Relaxed point defects in Ga4In2S5Se (Cc)

Each is one defect in a periodic cell, named by the atoms that it adds and removes. Nearby atoms may have rearranged, and its site needn't be the most stable one. Unless it was free, the lattice is the bulk crystal's, which may come from another functional.

One Se vacancy (Ga24In12S30Se5, charge -2), loosely relaxed in r2SCAN+rVV10:
71
Lattice="11.097 0 -0.0008 5.5485 9.6264 -0.0004 -0.0235 0 15.9709" pbc="T T T"
Se 11.193 4.199 1.52
Se 5.799 7.399 1.533
S 9.181 1.176 1.626
S 3.744 4.436 1.599
S 12.95 7.394 1.607
S 1.813 1.126 1.679
S 7.281 4.081 1.686
S 9.485 7.82 1.666
Ga 6.882 1.607 2.562
Ga 13.033 5.347 2.632
Ga 7.582 8.673 2.63
In 4.085 2.122 2.669
Ga 11.045 2.079 2.743
Ga 5.597 5.257 2.736
In 9.197 5.444 2.701
In 14.856 8.573 2.742
Ga 11.47 8.858 2.746
In 7.258 2.079 5.116
Ga 11.035 2.112 5.23
Ga 5.52 5.33 5.227
In 12.963 5.363 5.223
In 7.431 8.594 5.231
Ga 11.067 8.598 5.229
Ga 3.592 2.186 5.3
Ga 9.196 5.387 5.321
Ga 14.784 8.573 5.35
S 10.966 4.212 6.304
S 7.355 4.37 6.323
S 5.468 7.414 6.334
S 5.342 1 6.435
S 9.284 1.038 6.364
S 1.726 1.202 6.425
S 3.801 4.275 6.44
S 9.343 7.419 6.427
S 12.923 7.624 6.385
Se 11.135 2.218 9.502
Se 5.604 5.426 9.503
Se 11.152 8.63 9.494
S 3.697 2.016 9.633
S 7.25 2.176 9.62
S 9.251 5.22 9.642
S 12.796 5.382 9.627
S 14.802 8.43 9.638
S 7.252 8.594 9.626
Ga 1.847 1.042 10.632
Ga 7.402 4.243 10.64
Ga 12.952 7.454 10.635
In 9.177 1.048 10.802
Ga 5.516 1.103 10.762
In 3.638 4.258 10.794
Ga 11.065 4.311 10.781
Ga 5.522 7.523 10.778
In 9.19 7.469 10.794
In 1.828 1.059 13.24
Ga 5.52 1.074 13.244
In 12.93 7.47 13.241
In 7.372 4.258 13.251
Ga 11.066 4.284 13.26
Ga 5.527 7.497 13.26
Ga 9.201 1.058 13.406
Ga 3.661 4.264 13.397
Ga 9.212 7.487 13.396
S 7.333 2.001 14.412
S 3.795 2.165 14.403
S 10.971 2.222 14.365
S 12.894 5.214 14.396
S 5.425 5.434 14.363
S 9.333 5.387 14.399
S 7.351 8.435 14.401
S 10.983 8.649 14.365
S 14.888 8.585 14.401

One Se vacancy (Ga24In12S30Se5, charge +1, atomic moments summing to 0.5 μB), relaxed in r2SCAN+rVV10:
71
Lattice="11.097 0 -0.0008 5.5485 9.6264 -0.0004 -0.0235 0 15.9709" pbc="T T T"
Se 11.17 4.206 1.442
Se 5.644 7.42 1.458
S 9.169 1.198 1.638
S 7.246 4.208 1.64
S 12.797 7.515 1.647
S 9.319 7.704 1.623
S 1.817 1.086 1.672
S 3.746 4.353 1.674
Ga 12.967 5.357 2.604
Ga 7.423 8.61 2.617
In 4.014 1.998 2.709
Ga 11.086 2.135 2.736
Ga 7.347 2.164 2.701
In 9.225 5.384 2.747
Ga 5.534 5.351 2.765
In 14.791 8.58 2.793
Ga 11.08 8.446 2.906
Ga 11.087 2.15 5.212
Ga 5.562 5.379 5.234
In 12.941 5.358 5.204
In 7.403 8.546 5.214
In 7.41 2.135 5.329
Ga 3.748 2.13 5.398
Ga 9.248 5.372 5.356
Ga 11.119 8.573 5.399
Ga 14.816 8.557 5.393
S 1.836 1.214 6.313
S 3.825 4.237 6.333
S 10.999 4.202 6.339
S 9.395 1.026 6.398
S 7.377 4.428 6.369
S 5.474 7.413 6.391
S 9.361 7.444 6.41
S 12.951 7.594 6.416
S 5.471 1.002 6.465
Se 11.145 2.209 9.491
Se 5.589 5.416 9.495
Se 11.142 8.628 9.499
S 3.701 2.011 9.606
S 7.249 2.172 9.594
S 9.253 5.221 9.607
S 12.799 5.375 9.595
S 14.803 8.43 9.61
S 7.253 8.589 9.596
Ga 1.859 1.03 10.611
Ga 7.407 4.242 10.605
Ga 12.959 7.443 10.605
In 9.176 1.044 10.78
Ga 5.515 1.11 10.752
In 3.625 4.246 10.786
Ga 11.065 4.314 10.755
Ga 5.521 7.525 10.754
In 9.176 7.458 10.781
In 1.829 1.054 13.214
Ga 5.512 1.079 13.231
In 7.367 4.252 13.207
Ga 11.063 4.286 13.238
Ga 5.512 7.495 13.233
In 12.92 7.468 13.205
Ga 9.189 1.059 13.379
Ga 3.649 4.262 13.384
Ga 9.203 7.482 13.377
S 10.968 2.217 14.334
S 5.423 5.428 14.333
S 10.976 8.646 14.34
S 7.326 2.006 14.394
S 3.788 2.164 14.396
S 12.886 5.222 14.387
S 9.322 5.378 14.373
S 7.339 8.429 14.379
S 14.873 8.585 14.374

One S vacancy (Ga24In12S29Se6, charge +2), relaxed in r2SCAN+rVV10:
71
Lattice="11.097 0 -0.0008 5.5485 9.6264 -0.0004 -0.0235 0 15.9709" pbc="T T T"
Se 5.618 1.008 1.478
Se 11.248 4.178 1.487
Se 5.572 7.293 1.517
S 9.299 1.175 1.583
S 7.244 4.238 1.63
S 12.829 7.454 1.623
S 9.26 7.582 1.567
S 1.774 1.04 1.664
Ga 7.463 2.128 2.606
Ga 7.439 8.539 2.602
Ga 11.039 8.53 2.736
Ga 11.094 2.077 2.77
In 3.701 2.195 2.832
In 9.229 5.372 2.772
Ga 12.765 5.493 2.774
In 14.77 8.594 2.809
Ga 5.763 5.367 2.967
In 7.463 2.141 5.208
Ga 11.083 2.129 5.239
In 7.428 8.534 5.208
Ga 11.069 8.53 5.214
Ga 9.252 5.369 5.388
In 13.009 5.371 5.395
Ga 14.799 8.596 5.404
Ga 3.708 2.209 5.521
Ga 5.579 5.335 5.454
S 5.476 0.992 6.304
S 1.832 1.194 6.336
S 11.022 4.197 6.344
S 9.388 1.039 6.426
S 7.425 4.372 6.434
S 5.473 7.439 6.396
S 9.374 7.443 6.401
S 12.904 7.661 6.386
S 3.833 4.256 6.533
Se 11.148 2.215 9.476
Se 5.595 5.426 9.486
Se 11.137 8.641 9.482
S 3.708 2.015 9.593
S 7.252 2.169 9.585
S 9.255 5.228 9.595
S 12.802 5.385 9.569
S 14.803 8.437 9.587
S 7.254 8.592 9.584
Ga 1.862 1.036 10.589
Ga 7.41 4.241 10.582
Ga 12.957 7.455 10.577
Ga 5.517 1.115 10.748
Ga 11.072 4.322 10.73
Ga 5.517 7.535 10.738
In 9.182 1.045 10.768
In 3.626 4.254 10.762
In 9.178 7.465 10.772
In 1.828 1.057 13.193
Ga 5.509 1.085 13.235
In 7.369 4.262 13.181
Ga 11.071 4.291 13.216
Ga 5.512 7.497 13.221
In 12.924 7.471 13.177
Ga 9.204 1.061 13.367
Ga 3.648 4.266 13.35
Ga 9.197 7.48 13.373
S 10.977 2.227 14.318
S 5.418 5.426 14.311
S 10.978 8.637 14.317
S 7.341 2.019 14.365
S 3.774 2.181 14.379
S 12.895 5.227 14.365
S 9.327 5.372 14.353
S 7.333 8.435 14.37
S 14.873 8.585 14.362

One S vacancy (Ga24In12S29Se6, charge -2), loosely relaxed in r2SCAN+rVV10:
71
Lattice="11.097 0 -0.0008 5.5485 9.6264 -0.0004 -0.0235 0 15.9709" pbc="T T T"
Se 5.691 0.961 1.506
Se 5.62 7.336 1.515
S 9.391 1.29 1.617
S 7.24 4.302 1.647
Se 11.475 4.266 1.593
S 9.317 7.6 1.63
S 12.843 7.605 1.622
S 1.88 1.085 1.693
Ga 7.481 2.217 2.555
Ga 13.493 5.548 2.594
Ga 7.447 8.561 2.587
In 3.894 2.482 2.733
Ga 4.92 5.046 2.713
In 9.291 5.323 2.73
Ga 11.235 2.158 2.796
Ga 11.112 8.546 2.804
In 14.828 8.648 2.753
In 7.384 2.129 5.165
Ga 5.381 5.265 5.161
In 12.921 5.326 5.18
In 7.381 8.527 5.192
Ga 3.655 2.08 5.341
Ga 11.103 2.115 5.286
Ga 9.23 5.32 5.342
Ga 11.117 8.541 5.279
Ga 14.773 8.576 5.364
S 7.304 4.409 6.295
S 5.421 7.365 6.313
S 5.482 0.97 6.389
S 9.34 1.034 6.397
S 1.779 1.112 6.442
S 10.945 4.166 6.41
S 9.356 7.416 6.377
S 12.932 7.622 6.418
S 3.752 4.165 6.478
Se 11.141 2.215 9.495
Se 5.602 5.43 9.484
Se 11.137 8.632 9.495
S 3.697 1.998 9.621
S 7.242 2.181 9.621
S 9.242 5.221 9.633
S 12.781 5.39 9.61
S 14.797 8.429 9.632
S 7.243 8.587 9.624
Ga 1.846 1.035 10.629
Ga 7.393 4.251 10.636
Ga 12.943 7.457 10.626
In 3.629 4.255 10.746
Ga 5.512 1.103 10.769
In 9.177 1.051 10.787
Ga 11.058 4.312 10.771
Ga 5.513 7.518 10.776
In 9.178 7.463 10.793
In 1.82 1.056 13.237
In 7.368 4.266 13.245
In 12.917 7.481 13.23
Ga 5.511 1.077 13.251
Ga 3.65 4.268 13.346
Ga 11.065 4.285 13.257
Ga 5.508 7.495 13.26
Ga 9.204 1.067 13.388
Ga 9.196 7.476 13.391
S 7.338 2.01 14.393
S 3.781 2.185 14.385
S 10.971 2.226 14.363
S 12.902 5.222 14.382
S 5.4 5.425 14.35
S 9.333 5.38 14.402
S 7.336 8.428 14.399
S 10.964 8.642 14.352
S 14.874 8.596 14.391

One interstitial In atom (Ga24In13S30Se6, charge +1), relaxed in r2SCAN+rVV10:
73
Lattice="11.097 0 -0.0008 5.5485 9.6264 -0.0004 -0.0235 0 15.9709" pbc="T T T"
In 9.126 9.625 -0.002
Se 11.2 4.185 1.561
Se 5.666 7.408 1.573
Se 5.684 1.008 1.702
S 9.298 1.206 1.697
S 7.311 4.252 1.697
S 3.748 4.395 1.68
S 12.842 7.471 1.698
S 1.727 1.05 1.871
S 9.286 7.544 1.877
Ga 13.002 5.374 2.682
Ga 7.535 2.219 2.765
Ga 5.565 5.311 2.846
Ga 7.402 8.543 2.834
Ga 11.035 2.153 2.92
Ga 11.155 8.496 2.936
In 14.792 8.59 2.862
In 3.7 2.234 2.965
In 9.247 5.248 2.956
Ga 5.557 5.34 5.336
In 12.972 5.351 5.291
In 7.455 2.174 5.355
Ga 11.085 2.153 5.383
Ga 11.126 8.542 5.395
In 7.417 8.555 5.407
Ga 3.706 2.174 5.537
Ga 9.253 5.334 5.535
Ga 14.802 8.573 5.466
S 5.491 1.005 6.443
S 9.381 1.017 6.511
S 1.825 1.209 6.487
S 11.041 4.212 6.478
S 3.826 4.265 6.497
S 7.362 4.421 6.506
S 5.45 7.397 6.451
S 9.388 7.432 6.508
S 12.95 7.597 6.474
Se 11.078 2.205 9.437
Se 5.568 5.39 9.423
Se 11.106 8.613 9.427
S 3.664 2.006 9.529
S 7.225 2.158 9.52
S 9.211 5.169 9.538
S 12.741 5.356 9.493
S 14.755 8.427 9.501
S 7.19 8.559 9.496
Ga 1.808 1.009 10.465
Ga 12.932 7.418 10.49
Ga 5.49 1.102 10.64
Ga 7.366 4.213 10.556
In 9.123 7.422 10.63
Ga 5.446 7.499 10.643
In 9.128 1.013 10.726
In 3.575 4.258 10.673
Ga 11.03 4.304 10.699
In 1.73 1.06 13.042
Ga 5.524 1.088 13.092
Ga 5.401 7.439 13.113
In 12.98 7.393 13.083
In 7.324 4.229 13.159
Ga 11.025 4.273 13.186
Ga 9.154 7.392 13.201
Ga 9.147 1.03 13.332
Ga 3.607 4.334 13.255
S 10.972 8.585 14.106
S 3.737 2.189 14.181
S 7.286 8.397 14.202
S 7.284 1.983 14.347
S 10.937 2.194 14.279
S 12.853 5.2 14.339
S 5.374 5.42 14.272
S 9.28 5.366 14.322
S 14.842 8.556 14.333

One interstitial In atom (Ga24In13S30Se6, charge +3), relaxed in r2SCAN+rVV10:
73
Lattice="11.097 0 -0.0008 5.5485 9.6264 -0.0004 -0.0235 0 15.9709" pbc="T T T"
Se 5.635 0.934 1.437
Se 5.636 7.427 1.448
S 9.328 1.146 1.526
Se 11.164 4.19 1.534
S 7.302 4.263 1.537
S 3.707 4.414 1.544
S 1.709 1.016 1.555
S 12.84 7.47 1.631
S 9.288 7.586 1.652
Ga 7.476 2.141 2.417
In 3.657 2.153 2.61
Ga 5.544 5.321 2.633
Ga 12.991 5.378 2.577
Ga 7.434 8.582 2.597
Ga 11.097 2.068 2.745
In 9.187 5.354 2.799
Ga 11.1 8.515 2.765
In 14.789 8.584 2.783
In 7.53 2.068 4.988
Ga 5.542 5.382 5.09
Ga 3.6 2.102 5.181
Ga 11.099 2.101 5.235
In 12.878 5.404 5.198
In 7.407 8.545 5.203
Ga 11.109 8.462 5.274
Ga 9.277 5.364 5.416
Ga 14.798 8.557 5.389
S 5.467 1.092 6.22
S 3.844 4.179 6.263
S 7.296 4.302 6.268
S 5.464 7.348 6.339
S 9.352 1.028 6.396
S 1.844 1.189 6.37
S 11.01 4.178 6.367
S 9.357 7.439 6.436
S 12.927 7.609 6.435
In 5.547 3.113 7.966
Se 11.151 2.239 9.473
Se 11.153 8.688 9.513
S 9.245 5.227 9.624
Se 5.605 5.352 9.637
S 12.823 5.387 9.597
S 14.804 8.427 9.57
S 7.267 8.593 9.567
S 3.785 2.095 9.732
S 7.236 2.224 9.753
Ga 1.822 1.026 10.583
Ga 12.958 7.46 10.618
In 9.279 0.992 10.807
Ga 7.495 4.309 10.803
Ga 11.078 4.344 10.77
In 9.193 7.476 10.8
Ga 5.517 7.629 10.764
Ga 5.529 1.048 10.928
In 3.545 4.336 10.976
In 1.864 1.074 13.211
In 12.919 7.47 13.227
Ga 11.072 4.315 13.258
Ga 5.519 7.507 13.267
Ga 5.528 1.058 13.383
Ga 9.213 1.061 13.427
In 7.403 4.276 13.382
Ga 9.22 7.481 13.399
Ga 3.633 4.295 13.544
S 11.001 2.227 14.315
S 9.368 5.407 14.441
S 5.434 5.469 14.396
S 7.347 8.454 14.362
S 10.985 8.61 14.402
S 14.879 8.585 14.384
S 7.372 2.001 14.454
S 3.775 2.168 14.451
S 12.857 5.255 14.459

One interstitial In atom (Ga24In13S30Se6, charge -1), loosely relaxed in r2SCAN+rVV10:
73
Lattice="11.097 0 -0.0008 5.5485 9.6264 -0.0004 -0.0235 0 15.9709" pbc="T T T"
Se 5.672 0.951 1.439
Se 11.247 4.159 1.388
Se 5.664 7.411 1.443
S 1.755 1.032 1.543
S 9.339 1.164 1.519
S 7.365 4.279 1.541
S 3.787 4.395 1.5
S 12.887 7.452 1.487
S 9.283 7.634 1.454
Ga 7.5 2.169 2.458
Ga 13.035 5.371 2.491
Ga 7.483 8.579 2.542
Ga 11.119 8.428 2.644
Ga 11.128 2.097 2.697
In 3.701 2.165 2.651
Ga 5.597 5.302 2.658
In 9.349 5.434 2.66
In 14.784 8.573 2.719
In 7.496 2.108 5.035
Ga 5.572 5.344 5.123
In 12.918 5.391 5.077
Ga 11.103 8.413 5.087
In 7.463 8.556 5.144
Ga 11.127 2.129 5.18
Ga 3.688 2.156 5.228
Ga 9.341 5.424 5.229
Ga 14.804 8.555 5.321
S 5.495 0.939 6.104
S 3.807 4.253 6.238
S 7.449 4.391 6.185
S 9.392 1.021 6.322
S 1.864 1.194 6.301
S 11.034 4.203 6.263
S 5.5 7.391 6.261
S 9.405 7.441 6.338
S 12.933 7.607 6.314
In 5.837 3.001 8.04
Se 11.224 2.258 9.447
Se 5.653 5.392 9.65
S 14.81 8.346 9.584
S 7.292 8.572 9.618
Se 11.156 8.66 9.582
S 3.864 2.057 9.714
S 9.245 5.192 9.714
S 12.8 5.377 9.675
S 7.494 2.041 9.985
Ga 1.896 1.038 10.611
Ga 12.998 7.462 10.648
Ga 7.464 4.196 10.819
Ga 11.079 4.265 10.815
In 9.186 7.455 10.838
In 3.625 4.292 10.906
Ga 5.543 7.689 10.881
Ga 5.616 1.073 10.964
In 9.864 0.709 11.171
In 1.535 0.965 13.153
Ga 11.022 4.26 13.306
Ga 5.449 7.529 13.315
In 12.918 7.502 13.253
Ga 5.413 1.101 13.419
In 7.291 4.278 13.394
Ga 9.167 7.477 13.432
Ga 9.01 1.155 13.545
Ga 3.59 4.24 13.498
S 3.6 2.13 14.426
S 12.828 5.251 14.428
S 9.304 5.391 14.45
S 7.306 8.418 14.432
S 10.944 8.611 14.41
S 10.908 2.256 14.476
S 5.327 5.435 14.465
S 14.821 8.59 14.495
S 7.157 2.085 14.643

One interstitial In atom (Ga24In13S30Se6, charge -3), loosely relaxed in r2SCAN+rVV10:
73
Lattice="11.097 0 -0.0008 5.5485 9.6264 -0.0004 -0.0235 0 15.9709" pbc="T T T"
In 3.829 0.54 0.054
Se 6.491 0.539 1.032
Se 5.607 7.319 1.588
Se 11.213 4.121 1.662
S 7.304 4.252 1.724
S 9.415 1.199 1.813
S 3.778 4.15 1.796
S 12.868 7.246 1.831
S 9.261 7.619 1.758
S 1.629 1.04 1.91
Ga 7.421 2.093 2.582
Ga 7.368 8.54 2.745
Ga 13.083 5.19 2.779
In 14.736 8.541 2.845
Ga 11.088 8.748 2.785
Ga 5.505 5.22 2.871
In 9.274 5.358 2.886
In 3.932 1.759 3.001
Ga 11.09 2.117 3.073
In 7.238 2.11 5.202
In 7.352 8.604 5.335
Ga 11.066 8.641 5.274
Ga 5.469 5.342 5.357
In 12.956 5.302 5.365
Ga 14.734 8.577 5.442
Ga 11.014 2.145 5.504
Ga 3.437 2.288 5.511
Ga 9.218 5.363 5.469
S 5.341 1.034 6.439
S 7.331 4.376 6.4
S 5.405 7.423 6.436
S 9.344 7.475 6.421
S 12.859 7.628 6.422
S 9.19 1.039 6.464
S 10.95 4.245 6.532
S 1.665 1.129 6.642
S 3.807 4.338 6.661
S 12.686 5.39 9.437
Se 11.087 8.678 9.417
S 3.543 2.149 9.463
S 7.216 2.254 9.464
Se 10.953 2.254 9.52
Se 5.557 5.484 9.472
S 7.197 8.646 9.54
S 9.198 5.284 9.597
S 14.759 8.494 9.556
Ga 1.737 1.126 10.49
Ga 12.904 7.443 10.492
Ga 5.376 1.27 10.64
Ga 7.357 4.26 10.555
In 3.516 4.367 10.708
Ga 11.023 4.36 10.73
In 9.14 7.542 10.712
Ga 5.464 7.593 10.708
In 8.9 0.992 10.912
Ga 6.461 0.629 12.711
In 1.919 1.198 13.067
In 7.352 4.265 13.149
In 13.074 7.637 13.057
Ga 11.128 4.413 13.236
Ga 5.536 7.582 13.177
Ga 3.594 4.458 13.309
Ga 9.197 7.506 13.292
Ga 9.427 1.208 13.441
S 3.915 2.332 14.009
S 10.967 8.628 14.205
S 9.301 5.429 14.326
S 5.435 5.522 14.254
S 7.37 8.55 14.29
S 7.476 2.091 14.351
S 11.201 2.376 14.396
S 12.893 5.406 14.387
S 14.98 8.666 14.387

One interstitial In atom (Ga24In13S30Se6, charge +2, atomic moments summing to 0.7 μB), relaxed in r2SCAN+rVV10:
73
Lattice="11.097 0 -0.0008 5.5485 9.6264 -0.0004 -0.0235 0 15.9709" pbc="T T T"
Se 11.212 4.191 1.527
Se 5.667 7.415 1.565
Se 5.64 0.996 1.699
S 9.299 1.19 1.656
S 7.307 4.261 1.67
S 3.754 4.387 1.668
S 12.832 7.476 1.685
S 1.794 1.021 1.818
S 9.278 7.609 1.824
Ga 7.54 2.223 2.717
Ga 13.012 5.378 2.673
Ga 5.562 5.315 2.836
Ga 7.389 8.539 2.849
Ga 11.051 2.145 2.851
In 9.255 5.274 2.901
Ga 11.162 8.49 2.944
In 14.785 8.585 2.862
In 3.697 2.26 3.005
In 7.433 2.15 5.324
Ga 11.103 2.136 5.34
Ga 5.551 5.34 5.325
In 12.983 5.354 5.284
Ga 11.126 8.53 5.4
In 7.413 8.552 5.426
Ga 9.258 5.351 5.502
Ga 14.797 8.566 5.462
Ga 3.704 2.177 5.575
S 5.492 0.993 6.448
S 11.039 4.202 6.428
S 9.381 1.025 6.469
S 1.815 1.208 6.493
S 3.827 4.274 6.511
S 7.372 4.407 6.458
S 5.443 7.393 6.45
S 9.389 7.427 6.511
S 12.95 7.593 6.478
Se 11.063 2.211 9.418
Se 11.116 8.602 9.426
S 3.662 2.013 9.527
S 7.229 2.16 9.512
S 9.21 5.165 9.536
Se 5.562 5.396 9.469
S 12.746 5.352 9.54
S 7.186 8.551 9.491
S 14.761 8.417 9.561
Ga 1.793 1.012 10.43
Ga 12.922 7.419 10.526
Ga 5.494 1.1 10.617
Ga 7.372 4.206 10.564
In 9.123 7.418 10.613
In 9.128 1.028 10.733
In 3.579 4.24 10.711
Ga 11.019 4.294 10.709
Ga 5.47 7.507 10.688
In 1.696 1.071 13
Ga 5.531 1.091 13.07
In 12.968 7.392 13.134
In 7.33 4.227 13.168
Ga 11.018 4.269 13.195
Ga 9.151 7.384 13.187
Ga 5.416 7.457 13.177
Ga 9.142 1.037 13.337
Ga 3.599 4.327 13.315
S 10.924 8.61 14.144
S 3.722 2.124 14.202
S 7.342 8.443 14.247
S 10.934 2.191 14.292
S 5.384 5.42 14.308
S 9.282 5.375 14.334
S 7.271 1.975 14.356
S 12.841 5.195 14.377
S 14.839 8.567 14.363
In 3.59 0.007 15.965

One interstitial In atom (Ga24In13S30Se6, charge -2, atomic moments summing to 0.5 μB), loosely relaxed in r2SCAN+rVV10:
73
Lattice="11.097 0 -0.0008 5.5485 9.6264 -0.0004 -0.0235 0 15.9709" pbc="T T T"
Se 5.788 1.007 1.623
Se 11.21 4.176 1.611
Se 5.626 7.326 1.577
S 9.299 1.194 1.741
S 12.883 7.402 1.717
S 9.285 7.565 1.746
S 1.617 1.027 1.782
S 3.763 4.188 1.789
S 7.332 4.25 1.755
Ga 13.065 5.297 2.714
Ga 7.421 8.542 2.742
Ga 7.549 2.204 2.803
Ga 5.526 5.237 2.869
In 9.269 5.336 2.937
Ga 11.119 8.512 2.871
In 14.796 8.558 2.87
Ga 11.047 2.126 2.951
In 3.674 1.856 3.079
In 12.976 5.366 5.314
In 7.458 8.628 5.305
Ga 11.04 8.629 5.319
In 7.41 2.182 5.385
Ga 11.063 2.154 5.405
Ga 5.54 5.372 5.353
Ga 9.249 5.376 5.518
Ga 14.78 8.582 5.466
Ga 3.62 2.287 5.6
S 5.465 7.444 6.42
S 12.895 7.656 6.433
S 5.449 1.044 6.472
S 9.348 1.021 6.521
S 1.772 1.201 6.529
S 11.02 4.227 6.473
S 7.368 4.453 6.506
S 9.365 7.47 6.492
S 3.828 4.392 6.61
S 12.715 5.34 9.397
Se 11.115 8.66 9.41
S 3.596 2.115 9.465
S 7.237 2.225 9.494
Se 10.99 2.256 9.465
Se 5.553 5.447 9.473
S 14.768 8.502 9.519
S 7.216 8.622 9.523
S 9.2 5.251 9.581
Ga 1.762 1.11 10.436
Ga 12.939 7.39 10.442
Ga 7.363 4.244 10.573
Ga 5.415 1.22 10.656
In 3.518 4.33 10.723
Ga 11.036 4.352 10.706
In 9.168 7.51 10.691
Ga 5.459 7.575 10.658
In 8.997 1.016 10.869
Ga 6.42 0.572 12.76
In 1.855 1.197 13.003
In 13.079 7.684 12.989
Ga 5.472 7.525 13.118
In 7.312 4.202 13.17
Ga 11.098 4.408 13.209
Ga 3.541 4.425 13.325
Ga 9.21 7.468 13.268
Ga 9.354 1.177 13.437
S 3.824 2.29 14.06
S 5.399 5.488 14.24
S 7.327 8.5 14.19
S 9.267 5.393 14.303
S 10.94 8.578 14.27
S 7.417 2.021 14.394
S 11.147 2.353 14.352
S 12.851 5.427 14.354
S 14.986 8.645 14.37
In 3.622 0.319 15.844

One interstitial Ga atom (Ga25In12S30Se6, charge +3), relaxed in r2SCAN+rVV10:
73
Lattice="11.097 0 -0.0008 5.5485 9.6264 -0.0004 -0.0235 0 15.9709" pbc="T T T"
Se 5.632 0.941 1.457
Se 5.641 7.411 1.469
S 1.723 1.019 1.594
S 9.323 1.152 1.555
Se 11.165 4.199 1.58
S 7.299 4.257 1.572
S 3.711 4.403 1.573
S 12.836 7.463 1.684
S 9.288 7.583 1.706
Ga 7.47 2.138 2.465
Ga 13.01 5.367 2.622
Ga 7.423 8.581 2.634
In 3.667 2.153 2.675
Ga 5.541 5.312 2.677
Ga 11.099 2.065 2.772
In 9.173 5.347 2.843
Ga 11.1 8.536 2.804
In 14.801 8.582 2.803
In 7.512 2.067 5.049
Ga 5.544 5.362 5.149
In 7.401 8.542 5.239
Ga 3.625 2.1 5.26
Ga 11.099 2.095 5.259
In 12.914 5.385 5.258
Ga 11.114 8.49 5.323
Ga 14.805 8.554 5.408
Ga 9.264 5.351 5.47
S 5.479 1.121 6.33
S 7.276 4.279 6.35
S 9.36 1.019 6.423
S 1.838 1.184 6.403
S 3.885 4.154 6.368
S 11.015 4.173 6.39
S 5.462 7.346 6.373
S 9.36 7.44 6.461
S 12.934 7.611 6.46
Ga 5.566 3.126 7.95
Se 11.145 2.248 9.451
S 14.801 8.427 9.541
S 7.267 8.591 9.539
Se 11.153 8.682 9.48
S 3.801 2.114 9.636
S 7.193 2.252 9.631
S 9.249 5.233 9.595
Se 5.598 5.335 9.554
S 12.811 5.391 9.571
Ga 1.845 1.041 10.524
Ga 12.956 7.461 10.594
In 9.24 1.011 10.745
Ga 7.477 4.304 10.733
Ga 5.515 7.608 10.718
Ga 11.074 4.35 10.753
In 9.194 7.479 10.774
Ga 5.524 1.07 10.854
In 3.557 4.325 10.916
In 1.879 1.079 13.163
Ga 11.072 4.322 13.24
Ga 5.521 7.496 13.229
In 12.913 7.466 13.203
Ga 5.526 1.072 13.324
In 7.395 4.275 13.323
Ga 9.194 1.067 13.379
Ga 9.217 7.479 13.376
Ga 3.636 4.293 13.497
S 10.998 2.217 14.263
S 7.341 8.462 14.324
S 14.881 8.591 14.337
S 7.365 2.008 14.42
S 3.779 2.171 14.419
S 12.866 5.25 14.438
S 9.354 5.401 14.415
S 5.433 5.464 14.367
S 10.981 8.627 14.363

One interstitial Ga atom (Ga25In12S30Se6, charge -1), relaxed in r2SCAN+rVV10:
73
Lattice="11.097 0 -0.0008 5.5485 9.6264 -0.0004 -0.0235 0 15.9709" pbc="T T T"
Se 11.247 4.184 1.423
Se 5.675 0.973 1.469
Se 5.672 7.409 1.48
S 12.883 7.466 1.544
S 9.302 7.638 1.517
S 1.773 1.048 1.584
S 9.333 1.182 1.565
S 7.364 4.281 1.584
S 3.793 4.401 1.566
Ga 7.495 2.179 2.525
Ga 13.037 5.382 2.545
Ga 7.489 8.59 2.579
Ga 11.136 2.116 2.724
In 3.717 2.17 2.724
Ga 5.608 5.308 2.724
In 9.338 5.428 2.728
Ga 11.128 8.47 2.709
In 14.797 8.584 2.754
In 7.495 2.139 5.113
In 12.944 5.397 5.14
Ga 11.137 2.148 5.209
Ga 5.591 5.346 5.201
Ga 11.115 8.493 5.177
In 7.465 8.569 5.183
Ga 3.711 2.172 5.312
Ga 9.314 5.417 5.316
Ga 14.819 8.567 5.355
S 5.517 1.004 6.247
S 1.866 1.204 6.34
S 11.047 4.215 6.311
S 3.822 4.268 6.317
S 7.431 4.384 6.32
S 5.509 7.409 6.312
S 9.412 1.033 6.354
S 9.411 7.464 6.381
S 12.949 7.627 6.359
Ga 5.805 3.046 8.049
Se 11.225 2.23 9.428
S 3.912 2.092 9.547
Se 11.159 8.636 9.537
Se 5.647 5.373 9.552
S 12.807 5.378 9.638
S 14.827 8.376 9.611
S 7.282 8.549 9.574
S 9.266 5.189 9.666
S 7.452 2.066 9.79
Ga 1.988 1.041 10.546
Ga 12.991 7.456 10.632
Ga 7.46 4.179 10.711
Ga 5.616 1.094 10.844
In 3.641 4.267 10.84
Ga 11.089 4.254 10.777
In 9.183 7.448 10.801
Ga 5.569 7.627 10.843
In 9.83 0.754 11.128
In 1.405 0.869 13.054
In 12.902 7.475 13.229
Ga 5.376 1.093 13.311
Ga 11.012 4.237 13.269
In 7.287 4.254 13.297
Ga 5.455 7.499 13.295
Ga 3.577 4.193 13.435
Ga 9.152 7.46 13.393
Ga 9.014 1.132 13.524
S 3.556 2.081 14.334
S 10.93 8.616 14.345
S 12.828 5.219 14.388
S 5.323 5.391 14.404
S 9.285 5.365 14.397
S 7.304 8.375 14.431
S 7.142 2.058 14.55
S 10.871 2.249 14.468
S 14.813 8.574 14.458
